Relaxed structures from a DFT study of these cases:
- (diisopropylamino)silane adsorbed on bare Ru(0001)
- the reaction SiH3(NiPr2) → SiH2(NiPr2)* + H* (SiH3(NiPr2) = (diisopropylamino)silane) on bare Ru(0001)
- the reaction SiH3(NiPr2) → SiH3* + NiPr2* (SiH3(NiPr2) = (diisopropylamino)silane) on bare Ru(0001)

They can include metastable forms and reference structures, such as a clean host or a free molecule. Learned potentials proposed many of the starting structures, and made any amorphous part.

A slab (C6H17NRu64Si), relaxed in r2SCAN+rVV10 with the first 32 atoms held:
89
Lattice="10.788 0 0 -5.394 9.3427 0 0 0 27.5" pbc="T T F"
Ru 0 1.557 6
Ru 2.697 1.557 6
Ru 5.394 1.557 6
Ru 8.091 1.557 6
Ru -1.348 3.893 6
Ru 1.348 3.893 6
Ru 4.045 3.893 6
Ru 6.743 3.893 6
Ru -2.697 6.228 6
Ru 0 6.228 6
Ru 2.697 6.228 6
Ru 5.394 6.228 6
Ru -4.045 8.564 6
Ru -1.348 8.564 6
Ru 1.348 8.564 6
Ru 4.045 8.564 6
Ru 1.348 0.779 8.126
Ru 4.045 0.779 8.126
Ru 6.743 0.779 8.126
Ru 9.44 0.779 8.126
Ru 0 3.114 8.126
Ru 2.697 3.114 8.126
Ru 5.394 3.114 8.126
Ru 8.091 3.114 8.126
Ru -1.348 5.45 8.126
Ru 1.348 5.45 8.126
Ru 4.045 5.45 8.126
Ru 6.743 5.45 8.126
Ru -2.697 7.786 8.126
Ru 0 7.786 8.126
Ru 2.697 7.786 8.126
Ru 5.394 7.786 8.126
Ru 2.695 1.55 10.228
Ru 8.089 1.562 10.245
Ru 1.338 3.898 10.249
Ru 4.052 3.899 10.248
Ru 2.694 6.224 10.243
Ru -4.046 8.563 10.242
Ru -1.356 8.564 10.243
Ru 4.046 8.569 10.249
Ru 0 1.562 10.251
Ru 5.389 1.562 10.251
Ru -1.356 3.897 10.261
Ru 6.746 3.897 10.26
Ru -2.699 6.223 10.254
Ru 0.001 6.225 10.254
Ru 5.387 6.227 10.255
Ru 1.343 8.57 10.25
Ru 6.758 0.789 12.317
Ru 9.415 0.788 12.317
Ru -0.034 3.139 12.303
Ru 5.423 3.141 12.302
Ru 8.089 3.111 12.3
Ru -1.348 5.458 12.301
Ru 1.331 5.478 12.297
Ru 4.056 5.478 12.297
Ru 6.736 5.458 12.3
Ru -2.701 7.757 12.299
Ru -0.003 7.773 12.315
Ru 2.693 7.779 12.296
Ru 5.386 7.771 12.314
Ru 1.296 0.751 12.379
Ru 4.093 0.751 12.371
Ru 2.697 3.202 12.381
H 0.02 0.019 13.43
H 5.379 0.018 13.425
H 2.687 3.435 14.035
Si 2.682 1.6 14.07
H -3.05 8.758 15.32
H 4.38 3.659 15.566
N 2.731 1.4 15.749
H 1.816 4.036 15.941
H -0.734 8.863 16.122
C 2.557 0.009 16.221
H 5.177 2.336 16.425
C 4.39 3.087 16.499
H 0.447 0.233 16.635
C 3.035 2.432 16.757
C -1.558 8.796 16.835
C 1.913 3.461 16.865
H 0.957 2.973 17.061
H -1.698 7.747 17.103
C -4.047 9.22 17.139
H 4.638 3.779 17.306
H -4.194 8.174 17.414
H 3.098 1.907 17.714
H 2.12 4.163 17.675
H -1.277 9.336 17.743
H 1.479 0.449 18.061

A slab (C6H17NRu64Si), relaxed in r2SCAN+rVV10 with the first 32 atoms held:
89
Lattice="10.788 0 0 -5.394 9.3427 0 0 0 27.5" pbc="T T F"
Ru 0 1.557 6
Ru 2.697 1.557 6
Ru 5.394 1.557 6
Ru 8.091 1.557 6
Ru -1.348 3.893 6
Ru 1.348 3.893 6
Ru 4.045 3.893 6
Ru 6.743 3.893 6
Ru -2.697 6.228 6
Ru 0 6.228 6
Ru 2.697 6.228 6
Ru 5.394 6.228 6
Ru -4.045 8.564 6
Ru -1.348 8.564 6
Ru 1.348 8.564 6
Ru 4.045 8.564 6
Ru 1.348 0.779 8.126
Ru 4.045 0.779 8.126
Ru 6.743 0.779 8.126
Ru 9.44 0.779 8.126
Ru 0 3.114 8.126
Ru 2.697 3.114 8.126
Ru 5.394 3.114 8.126
Ru 8.091 3.114 8.126
Ru -1.348 5.45 8.126
Ru 1.348 5.45 8.126
Ru 4.045 5.45 8.126
Ru 6.743 5.45 8.126
Ru -2.697 7.786 8.126
Ru 0 7.786 8.126
Ru 2.697 7.786 8.126
Ru 5.394 7.786 8.126
Ru 0.007 1.563 10.248
Ru -1.351 3.889 10.243
Ru 0.001 6.233 10.249
Ru 2.696 6.227 10.242
Ru 5.386 6.229 10.242
Ru -1.349 8.569 10.245
Ru 4.043 8.557 10.228
Ru 2.701 1.561 10.26
Ru 5.387 1.561 10.261
Ru 8.082 1.562 10.25
Ru 1.341 3.892 10.254
Ru 4.044 3.887 10.253
Ru 6.744 3.889 10.254
Ru -2.702 6.234 10.25
Ru -4.05 8.57 10.251
Ru 1.348 8.569 10.25
Ru 1.378 0.805 12.302
Ru 4.044 0.775 12.3
Ru 6.709 0.803 12.303
Ru 0.011 3.143 12.297
Ru 2.691 3.124 12.3
Ru 5.395 3.123 12.301
Ru 8.074 3.143 12.297
Ru -1.353 5.443 12.296
Ru 1.341 5.437 12.315
Ru 4.042 5.422 12.299
Ru 6.739 5.437 12.314
Ru -2.681 7.796 12.317
Ru -0.025 7.796 12.317
Ru 9.44 0.867 12.382
Ru 2.645 7.759 12.381
Ru 5.443 7.757 12.368
H 1.372 7.023 13.432
H 6.729 7.025 13.424
H 9.442 1.099 14.036
Si 4.034 8.605 14.07
H 3.667 6.427 15.327
H 0.393 1.302 15.519
N 4.108 8.403 15.748
H 8.639 1.706 15.978
H 6.012 6.484 16.051
C 3.922 7.014 16.222
H -4.196 9.293 16.324
C 0.43 0.716 16.442
C 9.862 0.083 16.747
H 1.834 7.282 16.714
C 5.211 6.43 16.791
C 8.763 1.131 16.899
H 7.808 0.659 17.134
H 5.06 5.383 17.058
H 0.726 1.39 17.249
C 2.744 6.903 17.182
H 2.584 5.859 17.456
H 9.014 1.831 17.699
H 5.533 6.959 17.691
H 4.557 8.895 17.7
H 2.922 7.465 18.102

A slab (C6H17NRu64Si), relaxed in r2SCAN+rVV10 with the first 32 atoms held:
89
Lattice="10.788 0 0 -5.394 9.3427 0 0 0 27.5" pbc="T T F"
Ru 0 1.557 6
Ru 2.697 1.557 6
Ru 5.394 1.557 6
Ru 8.091 1.557 6
Ru -1.348 3.893 6
Ru 1.348 3.893 6
Ru 4.045 3.893 6
Ru 6.743 3.893 6
Ru -2.697 6.228 6
Ru 0 6.228 6
Ru 2.697 6.228 6
Ru 5.394 6.228 6
Ru -4.045 8.564 6
Ru -1.348 8.564 6
Ru 1.348 8.564 6
Ru 4.045 8.564 6
Ru 1.348 0.779 8.126
Ru 4.045 0.779 8.126
Ru 6.743 0.779 8.126
Ru 9.44 0.779 8.126
Ru 0 3.114 8.126
Ru 2.697 3.114 8.126
Ru 5.394 3.114 8.126
Ru 8.091 3.114 8.126
Ru -1.348 5.45 8.126
Ru 1.348 5.45 8.126
Ru 4.045 5.45 8.126
Ru 6.743 5.45 8.126
Ru -2.697 7.786 8.126
Ru 0 7.786 8.126
Ru 2.697 7.786 8.126
Ru 5.394 7.786 8.126
Ru 4.04 3.89 10.243
Ru -2.699 6.225 10.247
Ru -0.008 6.235 10.243
Ru 2.7 6.233 10.246
Ru 5.392 6.223 10.232
Ru -4.053 8.573 10.248
Ru 4.033 8.57 10.229
Ru 2.686 1.55 10.262
Ru 0.009 1.552 10.269
Ru 5.401 1.563 10.258
Ru 8.088 1.56 10.257
Ru -1.346 3.897 10.263
Ru 1.351 3.889 10.253
Ru 6.742 3.89 10.257
Ru -1.343 8.571 10.254
Ru 1.34 8.563 10.251
Ru 4.076 0.794 12.307
Ru 6.758 0.78 12.298
Ru 9.416 0.79 12.294
Ru -0.005 3.137 12.303
Ru 2.692 3.145 12.282
Ru 5.416 3.142 12.285
Ru 8.078 3.122 12.296
Ru -1.341 5.438 12.296
Ru 4.033 5.423 12.312
Ru 6.746 5.416 12.296
Ru 1.342 5.461 12.295
Ru 0.029 7.775 12.297
Ru 2.668 7.79 12.313
Ru 1.351 0.812 12.403
Ru -2.644 7.761 12.384
Ru 5.355 7.771 12.353
H 4.068 7.038 13.397
H -2.389 7.793 14.055
Si -4.123 8.107 14.229
H 4.076 0.634 14.432
H 10.026 0.67 14.472
H 3.389 2.324 14.471
H 0.419 2.991 14.536
N 1.285 0.494 14.796
C 3.611 1.428 15.061
C -0.053 0.988 15.264
H -1.167 2.828 15.327
C -0.126 2.503 15.364
H 6.558 7.246 15.444
C 2.375 0.894 15.758
H 4.387 1.7 15.781
H -2.049 8.341 16.244
H 1.969 1.722 16.343
H 0.313 2.889 16.288
H 4.832 8.595 16.481
C 10.238 0.341 16.554
H 9.218 0.678 16.745
C -2.61 9.136 16.741
H -3.464 8.686 17.241
H 0.063 0.631 17.41
H 3.437 0.23 17.5

A slab (C6H17NRu64Si), relaxed in r2SCAN+rVV10 with the first 32 atoms held:
89
Lattice="10.788 0 0 -5.394 9.3427 0 0 0 27.5" pbc="T T F"
Ru 0 1.557 6
Ru 2.697 1.557 6
Ru 5.394 1.557 6
Ru 8.091 1.557 6
Ru -1.348 3.893 6
Ru 1.348 3.893 6
Ru 4.045 3.893 6
Ru 6.743 3.893 6
Ru -2.697 6.228 6
Ru 0 6.228 6
Ru 2.697 6.228 6
Ru 5.394 6.228 6
Ru -4.045 8.564 6
Ru -1.348 8.564 6
Ru 1.348 8.564 6
Ru 4.045 8.564 6
Ru 1.348 0.779 8.126
Ru 4.045 0.779 8.126
Ru 6.743 0.779 8.126
Ru 9.44 0.779 8.126
Ru 0 3.114 8.126
Ru 2.697 3.114 8.126
Ru 5.394 3.114 8.126
Ru 8.091 3.114 8.126
Ru -1.348 5.45 8.126
Ru 1.348 5.45 8.126
Ru 4.045 5.45 8.126
Ru 6.743 5.45 8.126
Ru -2.697 7.786 8.126
Ru 0 7.786 8.126
Ru 2.697 7.786 8.126
Ru 5.394 7.786 8.126
Ru 1.346 3.892 10.249
Ru -1.351 8.565 10.25
Ru 4.043 8.566 10.25
Ru -0.005 1.559 10.254
Ru 2.697 1.56 10.254
Ru 5.392 1.557 10.256
Ru 8.091 1.558 10.257
Ru -1.351 3.894 10.259
Ru 4.041 3.893 10.256
Ru 6.742 3.893 10.254
Ru -2.698 6.232 10.257
Ru -0.002 6.23 10.256
Ru 2.694 6.23 10.253
Ru 5.391 6.231 10.257
Ru -4.047 8.563 10.254
Ru 1.346 8.564 10.252
Ru 1.35 0.783 12.32
Ru 4.058 0.784 12.3
Ru 6.739 0.776 12.305
Ru 9.414 0.78 12.301
Ru -0.018 3.124 12.308
Ru 2.717 3.12 12.295
Ru 5.386 3.115 12.307
Ru 8.087 3.117 12.307
Ru -1.357 5.456 12.304
Ru 1.345 5.456 12.306
Ru 4.046 5.456 12.301
Ru 6.74 5.453 12.306
Ru -2.694 7.775 12.303
Ru -0.006 7.791 12.306
Ru 2.694 7.789 12.303
Ru 5.384 7.769 12.298
H 1.341 0.961 14.282
H 0.235 2.889 14.629
H 2.295 4.357 14.97
H 0.733 5.186 14.957
H 9.825 0.952 15.134
H 5.062 8.651 15.068
H -3.406 8.151 15.151
C 1.198 0.775 15.424
C 1.354 4.476 15.518
C 10.558 0.272 15.576
H -2.17 9.324 15.591
C 0.6 3.158 15.653
C -3.204 9.024 15.778
H 4.119 2.597 16.042
N 1.463 2.035 16.07
H -1.253 4.148 16.126
C -0.622 3.361 16.545
H 1.567 4.93 16.487
H 10.318 0.138 16.635
H -1.222 2.46 16.646
H -3.308 8.728 16.824
Si 2.95 2.343 16.93
H -0.299 3.672 17.542
H 3.271 1.201 17.812
H 2.731 3.528 17.788

A slab (C6H17NRu64Si), relaxed in r2SCAN+rVV10 with the first 32 atoms held:
89
Lattice="10.788 0 0 -5.394 9.3427 0 0 0 27.5" pbc="T T F"
Ru 0 1.557 6
Ru 2.697 1.557 6
Ru 5.394 1.557 6
Ru 8.091 1.557 6
Ru -1.348 3.893 6
Ru 1.348 3.893 6
Ru 4.045 3.893 6
Ru 6.743 3.893 6
Ru -2.697 6.228 6
Ru 0 6.228 6
Ru 2.697 6.228 6
Ru 5.394 6.228 6
Ru -4.045 8.564 6
Ru -1.348 8.564 6
Ru 1.348 8.564 6
Ru 4.045 8.564 6
Ru 1.348 0.779 8.126
Ru 4.045 0.779 8.126
Ru 6.743 0.779 8.126
Ru 9.44 0.779 8.126
Ru 0 3.114 8.126
Ru 2.697 3.114 8.126
Ru 5.394 3.114 8.126
Ru 8.091 3.114 8.126
Ru -1.348 5.45 8.126
Ru 1.348 5.45 8.126
Ru 4.045 5.45 8.126
Ru 6.743 5.45 8.126
Ru -2.697 7.786 8.126
Ru 0 7.786 8.126
Ru 2.697 7.786 8.126
Ru 5.394 7.786 8.126
Ru 4.041 3.893 10.25
Ru 6.742 3.894 10.25
Ru 1.344 8.563 10.25
Ru -0.002 1.561 10.257
Ru 2.695 1.561 10.252
Ru 5.392 1.559 10.252
Ru 8.088 1.561 10.251
Ru -1.35 3.893 10.256
Ru 1.346 3.895 10.259
Ru -2.699 6.231 10.26
Ru -0.003 6.23 10.26
Ru 2.694 6.229 10.26
Ru 5.392 6.229 10.256
Ru -4.046 8.566 10.256
Ru -1.349 8.563 10.252
Ru 4.042 8.566 10.256
Ru 1.351 0.777 12.305
Ru 4.045 0.778 12.302
Ru 6.735 0.775 12.301
Ru 9.43 0.776 12.304
Ru -0.003 3.094 12.303
Ru 2.709 3.106 12.297
Ru 5.39 3.119 12.304
Ru 8.074 3.107 12.297
Ru 4.057 5.449 12.3
Ru -1.372 5.452 12.325
Ru 1.36 5.455 12.33
Ru 6.725 5.45 12.3
Ru -2.704 7.797 12.301
Ru -0.006 7.812 12.296
Ru 2.7 7.8 12.299
Ru 5.39 7.785 12.304
H 1.302 4.902 14.409
H -1.367 4.84 14.468
H 0.02 3.159 14.634
H 1.133 0.987 14.973
H 9.432 1.125 15.032
H 1.159 6.613 14.963
H -1.357 6.519 15.095
C 1.224 5.574 15.296
C -1.298 5.466 15.384
H 2.137 2.317 15.582
H 8.616 2.588 15.611
C 1.202 1.773 15.737
C -0.002 2.703 15.652
C 9.476 1.934 15.773
H 2.159 5.438 15.844
H -2.176 5.215 15.983
C 0.003 5.176 16.127
N 0.078 3.802 16.624
H 1.245 1.269 16.708
H 9.388 1.485 16.766
H 0.005 5.821 17.014
Si 0.572 3.532 18.253
H 2.048 3.514 18.468
H 0.046 2.228 18.726
H 0.014 4.638 19.068

A slab (C6H17NRu64Si), relaxed in r2SCAN+rVV10 with the first 32 atoms held:
89
Lattice="10.788 0 0 -5.394 9.3427 0 0 0 27.5" pbc="T T F"
Ru 0 1.557 6
Ru 2.697 1.557 6
Ru 5.394 1.557 6
Ru 8.091 1.557 6
Ru -1.348 3.893 6
Ru 1.348 3.893 6
Ru 4.045 3.893 6
Ru 6.743 3.893 6
Ru -2.697 6.228 6
Ru 0 6.228 6
Ru 2.697 6.228 6
Ru 5.394 6.228 6
Ru -4.045 8.564 6
Ru -1.348 8.564 6
Ru 1.348 8.564 6
Ru 4.045 8.564 6
Ru 1.348 0.779 8.126
Ru 4.045 0.779 8.126
Ru 6.743 0.779 8.126
Ru 9.44 0.779 8.126
Ru 0 3.114 8.126
Ru 2.697 3.114 8.126
Ru 5.394 3.114 8.126
Ru 8.091 3.114 8.126
Ru -1.348 5.45 8.126
Ru 1.348 5.45 8.126
Ru 4.045 5.45 8.126
Ru 6.743 5.45 8.126
Ru -2.697 7.786 8.126
Ru 0 7.786 8.126
Ru 2.697 7.786 8.126
Ru 5.394 7.786 8.126
Ru -1.351 3.893 10.249
Ru 1.347 3.893 10.249
Ru -0.002 1.559 10.255
Ru 2.693 1.56 10.255
Ru 5.392 1.561 10.257
Ru 8.09 1.561 10.255
Ru 4.044 3.895 10.256
Ru 6.74 3.895 10.256
Ru -2.698 6.231 10.258
Ru -0.002 6.228 10.256
Ru 2.694 6.231 10.259
Ru 5.392 6.231 10.264
Ru -4.048 8.563 10.251
Ru -1.353 8.565 10.252
Ru 1.35 8.564 10.252
Ru 4.044 8.562 10.251
Ru 1.349 0.784 12.306
Ru 4.043 0.783 12.302
Ru 6.738 0.784 12.302
Ru 9.432 0.784 12.305
Ru -0.004 3.121 12.307
Ru 2.689 3.108 12.301
Ru 5.39 3.089 12.297
Ru 8.094 3.105 12.3
Ru 1.331 5.449 12.301
Ru 4.026 5.449 12.326
Ru 6.753 5.448 12.327
Ru -1.336 5.45 12.3
Ru -2.683 7.798 12.296
Ru -0.003 7.786 12.303
Ru 2.678 7.797 12.297
Ru 5.392 7.809 12.302
H 6.735 6.053 14.415
H 4.072 6.061 14.463
H 5.42 7.774 14.638
H 9.43 0.462 15.013
H 1.13 0.61 14.977
H 6.658 4.352 15.007
H 4.13 4.381 15.085
C 6.678 5.4 15.317
C 4.151 5.433 15.378
H 3.22 8.342 15.595
H -3.26 8.626 15.594
C 5.389 8.234 15.653
C -4.197 9.167 15.743
C 4.076 9 15.759
H -3.186 5.587 15.868
H 3.261 5.655 15.97
C 5.436 5.764 16.133
N 5.461 7.139 16.63
H 9.373 0.112 16.748
H 1.233 0.328 16.713
H 5.447 5.119 17.022
Si 5.913 7.42 18.27
H -3.405 7.451 18.521
H 5.363 8.721 18.722
H 5.345 6.312 19.077

A slab (C6H17NRu64Si), relaxed in r2SCAN+rVV10 with the first 32 atoms held:
89
Lattice="10.788 0 0 -5.394 9.3427 0 0 0 27.5" pbc="T T F"
Ru 0 1.557 6
Ru 2.697 1.557 6
Ru 5.394 1.557 6
Ru 8.091 1.557 6
Ru -1.348 3.893 6
Ru 1.349 3.893 6
Ru 4.046 3.893 6
Ru 6.743 3.893 6
Ru -2.697 6.229 6
Ru 0 6.229 6
Ru 2.697 6.229 6
Ru 5.394 6.229 6
Ru -4.045 8.564 6
Ru -1.348 8.564 6
Ru 1.349 8.564 6
Ru 4.046 8.564 6
Ru 1.349 0.779 8.126
Ru 4.045 0.779 8.126
Ru 6.743 0.779 8.126
Ru 9.44 0.779 8.126
Ru 0 3.114 8.126
Ru 2.697 3.114 8.126
Ru 5.394 3.114 8.126
Ru 8.091 3.114 8.126
Ru -1.348 5.45 8.126
Ru 1.349 5.45 8.126
Ru 4.046 5.45 8.126
Ru 6.743 5.45 8.126
Ru -2.697 7.786 8.126
Ru 0 7.786 8.126
Ru 2.697 7.786 8.126
Ru 5.394 7.786 8.126
Ru 6.733 3.89 10.227
Ru -2.699 6.24 10.236
Ru 5.406 6.224 10.23
Ru 1.345 8.553 10.242
Ru -0.007 1.556 10.252
Ru 2.692 1.564 10.268
Ru 5.383 1.559 10.255
Ru 8.102 1.56 10.258
Ru -1.351 3.896 10.251
Ru 1.348 3.882 10.251
Ru 4.046 3.887 10.252
Ru -0.006 6.237 10.251
Ru 2.71 6.243 10.255
Ru -4.043 8.564 10.258
Ru -1.355 8.563 10.253
Ru 4.037 8.551 10.26
Ru 1.359 0.797 12.301
Ru 4.01 0.792 12.291
Ru 6.745 0.819 12.274
Ru 9.438 0.809 12.297
Ru -0.015 3.099 12.299
Ru 2.694 3.087 12.303
Ru 5.391 3.103 12.296
Ru 8.089 3.138 12.294
Ru -1.373 5.445 12.292
Ru 1.329 5.418 12.273
Ru 6.825 5.401 12.344
Ru -2.685 7.797 12.303
Ru 0.033 7.794 12.346
Ru 3.991 5.407 12.379
Ru 2.592 7.808 12.377
Ru 5.389 7.866 12.386
H 3.853 5.334 14.044
H 5.33 8.045 14.049
H 6.453 0.578 14.139
Si 5.477 6.195 14.055
N 1.251 7.818 14.125
H 1.463 5.742 14.238
H -0.995 6.399 14.685
C 1.164 6.573 14.935
C 1.241 9.092 14.889
H 3.408 9.238 14.939
H -0.886 9.011 15.315
C -0.228 6.19 15.44
H 5.501 6.183 15.544
C 7.944 0.142 15.57
H -0.244 5.118 15.649
H 7.944 1.223 15.728
H 3.171 6.788 15.751
C 0.045 9.283 15.817
H 5.381 0.993 16.102
C 2.182 6.457 16.064
H 2.25 5.412 16.372
H -0.499 6.719 16.353
H 2.675 9.002 16.539
H 0.151 8.696 16.73
H 1.873 7.039 16.934

A slab (C6H17NRu64Si), relaxed in r2SCAN+rVV10 with the first 32 atoms held:
89
Lattice="10.788 0 0 -5.394 9.3427 0 0 0 27.5" pbc="T T F"
Ru 0 1.557 6
Ru 2.697 1.557 6
Ru 5.394 1.557 6
Ru 8.091 1.557 6
Ru -1.348 3.893 6
Ru 1.348 3.893 6
Ru 4.045 3.893 6
Ru 6.743 3.893 6
Ru -2.697 6.228 6
Ru 0 6.228 6
Ru 2.697 6.228 6
Ru 5.394 6.228 6
Ru -4.045 8.564 6
Ru -1.348 8.564 6
Ru 1.348 8.564 6
Ru 4.045 8.564 6
Ru 1.348 0.779 8.126
Ru 4.045 0.779 8.126
Ru 6.743 0.779 8.126
Ru 9.44 0.779 8.126
Ru 0 3.114 8.126
Ru 2.697 3.114 8.126
Ru 5.394 3.114 8.126
Ru 8.091 3.114 8.126
Ru -1.348 5.45 8.126
Ru 1.348 5.45 8.126
Ru 4.045 5.45 8.126
Ru 6.743 5.45 8.126
Ru -2.697 7.786 8.126
Ru 0 7.786 8.126
Ru 2.697 7.786 8.126
Ru 5.394 7.786 8.126
Ru -2.7 6.221 10.244
Ru -0.006 6.232 10.241
Ru 2.699 6.23 10.248
Ru 5.393 6.227 10.237
Ru -4.054 8.571 10.248
Ru -1.343 8.569 10.242
Ru 4.036 8.572 10.231
Ru 0.003 1.549 10.264
Ru 2.688 1.554 10.259
Ru 5.394 1.561 10.262
Ru 8.089 1.562 10.254
Ru -1.349 3.898 10.263
Ru 1.349 3.891 10.252
Ru 4.041 3.892 10.251
Ru 6.741 3.888 10.255
Ru 1.341 8.564 10.254
Ru 4.077 0.8 12.295
Ru 6.751 0.781 12.303
Ru 9.408 0.786 12.294
Ru -0.016 3.129 12.306
Ru 2.715 3.144 12.293
Ru 5.402 3.125 12.294
Ru 8.077 3.122 12.296
Ru -1.342 5.44 12.294
Ru 4.037 5.435 12.312
Ru 6.747 5.415 12.297
Ru 1.339 5.464 12.294
Ru 0.026 7.783 12.296
Ru 2.676 7.789 12.313
Ru 1.356 0.818 12.388
Ru -2.634 7.757 12.376
Ru 5.357 7.782 12.375
H 4.07 7.036 13.411
H -2.356 7.756 14.042
Si -4.071 8.2 14.215
H 3.529 0.751 14.427
H 0.433 3.054 14.357
N 1.48 0.622 14.682
H 2.64 3.117 14.679
H 10.223 0.608 14.811
C 2.815 1.008 15.243
H -1.106 2.796 15.228
C -0.032 2.612 15.262
C 0.239 1.114 15.372
C 2.993 2.489 15.512
H -4.215 7.443 15.495
H 4.057 2.701 15.637
H 0.389 3.184 16.09
H -2.196 8.457 16.266
C 3.285 0.186 16.444
H 2.471 2.81 16.415
H 4.34 0.408 16.616
C 0.104 0.681 16.832
H -5.096 8.96 16.964
H 9.87 0.884 17.159
H 2.736 0.43 17.353
H 0.774 1.247 17.481
